Relaxed structures: I-42d SiO2(101) on R-3c Ga2O3(0001)

2 cells of SiO2(101) on 2 of Ga2O3(0001), with [010] along [1-210]; the film is strained by +2.0% and −1.7% in the plane and +0.2% along its normal. The learned potential PET-MAD placed the film on the substrate, for up to three pairs of terminations. DFT then relaxed up to 6 Å on each side of the interface, with the rest of the substrate held and the rest of the film rigid, and the same atoms of each slab alone.

The interface (32 Ga, 88 O and 20 Si atoms), relaxed in r2SCAN+rVV10:
140
Lattice="4.9855 0 0 0 8.6351 0 0 0 53.76" pbc="T T F"
Ga 0 2.878 7.183
Ga 2.492 7.196 7.183
O 1.554 0.06 7.318
O 4.154 1.317 7.319
O 1.766 2.94 7.317
O 4.047 4.377 7.318
O 1.662 5.634 7.319
O 4.259 7.258 7.317
Ga 2.492 1.438 8.207
Ga 4.984 5.756 8.207
Ga 4.985 0 8.56
Ga 2.492 4.318 8.56
O 3.268 0.106 9.557
O 0.952 1.434 9.558
O 3.258 2.776 9.557
O 0.775 4.424 9.557
O 3.445 5.751 9.558
O 0.765 7.094 9.557
Ga 4.985 2.879 10.414
Ga 2.492 7.196 10.414
Ga 2.493 1.44 10.976
Ga 0 5.757 10.976
O 4.229 1.568 11.808
O 1.513 2.878 11.808
O 4.229 4.188 11.808
O 1.736 5.886 11.808
O 4.005 7.196 11.808
O 1.736 8.506 11.808
Ga 0 0 12.632
Ga 2.493 4.318 12.632
Ga 0 2.878 13.22
Ga 2.493 7.196 13.22
O 3.473 0 14.044
O 0.756 1.31 14.044
O 3.249 3.008 14.044
O 0.98 4.318 14.044
O 3.249 5.628 14.044
O 0.756 7.325 14.044
Ga 2.493 1.439 14.869
Ga 0 5.757 14.869
Ga 0 0 15.457
Ga 2.493 4.318 15.457
O 1.736 0.129 16.281
O 4.005 1.439 16.281
O 1.736 2.749 16.281
O 4.229 4.447 16.281
O 1.513 5.757 16.281
O 4.229 7.067 16.281
Ga 0 2.878 17.106
Ga 2.493 7.196 17.106
Ga 2.493 1.439 17.694
Ga 0 5.757 17.694
O 0.758 1.583 18.522
O 3.477 2.89 18.523
O 0.74 4.18 18.531
O 3.26 5.862 18.521
O 0.995 7.192 18.481
O 3.265 8.51 18.498
Ga 2.481 4.307 19.289
Ga 0.01 8.62 19.32
Ga 2.512 7.191 19.919
Ga 0.029 2.912 19.968
O 1.512 0.015 20.657
O 1.682 5.649 20.688
O 4.232 7.331 20.717
O 4.231 1.385 20.769
O 1.825 3.017 20.784
O 4.086 4.314 20.92
Ga 2.483 1.337 21.556
Ga 0.002 5.854 21.843
Ga 2.489 4.55 22.007
Ga 0.02 0.055 22.143
O 3.335 0.23 22.91
O 1.072 1.477 22.897
O 0.831 7.202 22.891
O 3.435 5.811 22.992
O 0.983 4.441 23.078
Ga 2.527 7.325 23.621
Ga 0.443 2.899 23.762
O 4.243 2.712 25.027
O 2.325 7.504 25.377
O 0.366 0.564 26.177
Si 4.291 1.776 26.362
Si 1.83 8.538 26.476
O 2.817 1.188 26.615
O 4.679 2.767 27.59
O 1.798 7.738 27.878
Si 4.521 2.749 29.199
Si 1.434 7.178 29.329
O 1.613 5.584 29.441
O 3.946 1.295 29.573
O 4.864 7.465 29.638
O 3.497 3.854 29.768
O 0.981 3.04 29.864
Si 2.004 4.241 30.235
O 2.399 7.932 30.406
Si 3.901 8.532 30.353
O 4.468 0.155 31.837
O 1.975 4.473 31.837
Si 3.961 0.248 33.365
Si 1.468 4.565 33.365
O 2.727 1.286 33.46
O 0.235 5.603 33.46
O 0.918 3.14 33.874
O 3.411 7.457 33.874
O 0.234 0.675 34.284
O 2.727 4.993 34.284
Si 1.468 1.712 34.378
Si 3.961 6.03 34.378
O 1.975 1.801 35.906
O 4.468 6.118 35.906
Si 1.468 1.893 37.434
Si 3.961 6.211 37.434
O 0.235 2.931 37.529
O 2.727 7.249 37.529
O 0.918 0.468 37.943
O 3.411 4.785 37.943
O 2.727 2.321 38.353
Si 3.961 3.358 38.447
O 0.234 6.638 38.353
Si 1.468 7.675 38.447
O 4.468 3.446 39.975
O 1.975 7.763 39.975
Si 1.221 7.562 41.388
Si 3.903 3.265 41.475
O 2.626 4.23 41.593
O 0.769 6.04 41.611
O 4.892 8.454 41.572
O 3.294 1.786 41.751
Si 1.35 4.749 42.398
Si 3.711 0.431 42.504
O 0.143 3.67 42.489
O 2.374 7.932 42.583
O 1.983 5.349 43.793
O 4.147 0.775 43.982
Si 1.861 6.875 44.299
O 0.325 7.194 44.408
O 2.937 7.574 45.205
Si 4.404 8.348 45.251
O 0.037 0.184 46.56

The strained slab of I-42d SiO2(101) alone (40 O and 20 Si atoms), relaxed in r2SCAN+rVV10:
60
Lattice="4.9855 0 0 0 8.6351 0 0 0 34.56" pbc="T T F"
O 2.58 7.626 6.632
Si 2.069 8.177 7.937
O 0.805 0.662 8.056
O 3.159 0.425 8.904
Si 4.603 1.012 8.99
O 1.584 7.133 9.184
O 4.505 2.545 9.501
O 0.073 0.027 10.703
Si 1.323 7.44 10.698
O 2.591 4.155 10.76
Si 3.835 3.117 10.864
O 0.847 6.119 11.49
O 2.573 7.961 11.597
O 3.285 1.811 11.662
O 0.074 3.707 11.72
Si 3.812 0.308 11.821
Si 1.396 4.615 11.773
O 4.5 0.116 13.264
O 2.007 4.434 13.264
Si 3.993 0.208 14.792
Si 1.5 4.526 14.792
O 2.759 1.247 14.886
O 0.267 5.564 14.886
O 0.95 3.1 15.3
O 3.443 7.418 15.3
O 0.266 0.636 15.71
O 2.759 4.954 15.71
Si 1.5 1.673 15.805
Si 3.993 5.991 15.805
O 2.007 1.761 17.333
O 4.5 6.079 17.333
Si 1.5 1.854 18.861
Si 3.993 6.171 18.861
O 0.267 2.892 18.956
O 2.759 7.209 18.956
O 0.95 0.428 19.37
O 3.443 4.746 19.37
O 2.759 2.281 19.78
O 0.266 6.599 19.78
Si 3.993 3.318 19.874
Si 1.5 7.636 19.874
O 4.5 3.407 21.402
O 2.007 7.724 21.402
Si 1.253 7.523 22.814
Si 3.935 3.226 22.902
O 2.658 4.19 23.02
O 0.801 6 23.038
O 4.924 8.415 22.999
O 3.326 1.746 23.178
Si 1.382 4.709 23.825
Si 3.743 0.391 23.931
O 0.175 3.631 23.916
O 2.406 7.893 24.009
O 2.015 5.31 25.22
O 4.179 0.736 25.409
Si 1.892 6.836 25.726
O 0.357 7.154 25.834
O 2.969 7.535 26.631
Si 4.435 8.309 26.678
O 0.069 0.145 27.986

The interface (32 Ga, 88 O and 20 Si atoms), relaxed in r2SCAN+rVV10:
140
Lattice="4.9855 0 0 0 8.6351 0 0 0 50.4" pbc="T T F"
Ga 0 2.878 6.633
Ga 2.492 7.196 6.633
O 1.554 0.06 6.768
O 4.154 1.317 6.768
O 1.766 2.94 6.767
O 4.047 4.377 6.768
O 1.662 5.634 6.768
O 4.259 7.258 6.767
Ga 2.492 1.438 7.657
Ga 4.984 5.756 7.657
Ga 4.985 0 8.01
Ga 2.492 4.318 8.01
O 3.268 0.106 9.007
O 0.952 1.434 9.008
O 3.258 2.776 9.006
O 0.775 4.424 9.007
O 3.445 5.751 9.008
O 0.765 7.094 9.006
Ga 4.985 2.879 9.863
Ga 2.492 7.196 9.863
Ga 2.493 1.44 10.426
Ga 0 5.757 10.426
O 4.229 1.568 11.257
O 1.513 2.878 11.257
O 4.229 4.188 11.257
O 1.736 5.886 11.257
O 4.005 7.196 11.257
O 1.736 8.506 11.257
Ga 0 0 12.081
Ga 2.493 4.318 12.081
Ga 0 2.878 12.67
Ga 2.493 7.196 12.67
O 3.473 0 13.494
O 0.756 1.31 13.494
O 3.249 3.008 13.494
O 0.98 4.318 13.494
O 3.249 5.628 13.494
O 0.756 7.325 13.494
Ga 2.493 1.439 14.318
Ga 0 5.757 14.318
Ga 0 0 14.907
Ga 2.493 4.318 14.907
O 1.736 0.129 15.731
O 4.005 1.439 15.731
O 1.736 2.749 15.731
O 4.229 4.447 15.731
O 1.513 5.757 15.731
O 4.229 7.067 15.731
Ga 0 2.878 16.555
Ga 2.493 7.196 16.555
Ga 2.493 1.439 17.144
Ga 0 5.757 17.144
O 0.755 1.584 17.945
O 3.269 8.494 17.941
O 3.477 2.895 17.968
O 0.744 4.208 17.992
O 3.239 5.874 17.968
O 0.978 7.184 17.961
Ga 0.022 0.014 18.755
Ga 2.484 4.314 18.786
Ga 4.957 2.876 19.396
Ga 2.508 7.21 19.362
O 4.142 1.299 20.142
O 1.503 8.622 20.134
O 1.725 3.011 20.165
O 4.207 7.241 20.218
O 4.011 4.369 20.279
O 1.807 5.657 20.289
Ga 0.1 5.748 21.104
Ga 2.437 1.431 21.155
Ga 4.877 8.61 21.506
Ga 2.435 4.269 21.591
O 0.877 1.361 22.251
O 3.231 0.117 22.417
O 3.201 2.817 22.412
O 0.741 4.424 22.412
O 0.582 7.1 22.406
Ga 4.961 2.827 22.878
Ga 2.205 7.459 23.073
O 3.098 5.818 23.259
O 0.335 2.2 24.594
Si 3.325 5.419 24.85
O 1.34 8.197 24.926
O 3.83 3.931 25.048
Si 1.315 1.18 25.453
O 2.864 1.528 25.496
O 1.869 5.688 25.538
O 4.342 6.509 25.521
Si 0.869 6.895 25.897
Si 4.114 2.503 25.958
O 0.314 1.441 26.707
O 3.595 3.165 27.381
O 1.033 7.372 27.404
Si 4.045 3.178 28.923
Si 1.545 7.491 28.938
O 0.279 4.236 29.04
O 2.777 8.529 29.017
O 4.588 1.749 29.441
O 2.095 6.067 29.441
Si 4.038 0.322 29.945
O 2.779 3.603 29.851
Si 1.545 4.64 29.945
O 0.287 7.92 29.851
O 3.531 0.41 31.474
O 1.038 4.728 31.474
Si 4.038 0.503 33.002
Si 1.545 4.82 33.002
O 0.286 1.541 33.096
O 2.779 5.858 33.096
O 2.095 3.395 33.51
O 4.588 7.712 33.51
O 2.779 0.93 33.92
O 0.287 5.248 33.92
Si 1.545 1.968 34.015
Si 4.038 6.285 34.015
O 1.038 2.056 35.543
O 3.531 6.373 35.543
Si 1.545 2.148 37.071
Si 4.038 6.466 37.071
O 2.779 3.186 37.165
O 0.286 7.504 37.165
O 2.095 0.723 37.58
O 4.588 5.04 37.58
O 0.287 2.575 37.99
O 2.779 6.893 37.99
Si 4.038 3.613 38.084
Si 1.545 7.93 38.084
O 3.545 3.718 39.632
O 1.049 7.947 39.62
Si 4.046 3.535 41.149
O 2.828 0.388 41.23
Si 1.532 8.108 41.155
O 0.17 4.735 41.426
O 4.66 2.157 41.551
O 2.114 6.576 41.608
Si 1.664 5.098 41.693
O 2.726 3.995 42.038
O 0.27 8.361 42.087
Si 4.019 0.798 42.335
O 3.505 1.058 43.757

The strained slab of I-42d SiO2(101) alone (40 O and 20 Si atoms), relaxed in r2SCAN+rVV10:
60
Lattice="4.9855 0 0 0 8.6351 0 0 0 33.6" pbc="T T F"
O 4.829 0.992 6.784
Si 0.849 0.359 7.948
O 3.688 3.229 7.949
O 0.963 7.373 7.936
O 2.337 0.976 7.951
Si 3.821 1.609 7.952
O 2.072 5.115 9.002
O 4.831 0.987 9.128
Si 0.962 6.281 9.146
Si 3.463 4.306 9.151
O 4.557 5.48 9.184
O 1.125 7.235 10.447
O 3.497 3.352 10.466
Si 4.035 3.197 11.985
Si 1.545 7.484 11.981
O 0.293 4.221 12.088
O 2.763 8.541 12.085
O 4.586 1.752 12.497
O 2.093 6.069 12.497
O 2.777 3.605 12.907
O 0.284 7.923 12.907
Si 4.035 0.325 13.002
Si 1.543 4.642 13.002
O 3.529 0.413 14.53
O 1.036 4.73 14.53
Si 4.035 0.505 16.058
Si 1.543 4.823 16.058
O 0.284 1.543 16.153
O 2.776 5.861 16.153
O 2.093 3.397 16.567
O 4.586 7.715 16.567
O 2.777 0.933 16.977
O 0.284 5.25 16.977
Si 1.543 1.97 17.071
Si 4.035 6.288 17.071
O 1.036 2.058 18.599
O 3.529 6.376 18.599
Si 1.543 2.151 20.127
Si 4.035 6.468 20.127
O 2.776 3.189 20.222
O 0.284 7.506 20.222
O 2.093 0.725 20.636
O 4.586 5.043 20.636
O 0.284 2.578 21.046
O 2.777 6.896 21.046
Si 4.035 3.615 21.14
Si 1.543 7.933 21.14
O 3.542 3.721 22.688
O 1.047 7.949 22.676
Si 4.044 3.537 24.206
Si 1.53 8.111 24.211
O 2.825 0.391 24.287
O 0.167 4.737 24.483
O 4.658 2.16 24.607
Si 1.661 5.1 24.749
O 2.111 6.579 24.665
O 2.723 3.998 25.094
O 0.268 8.364 25.143
Si 4.017 0.801 25.392
O 3.502 1.06 26.813
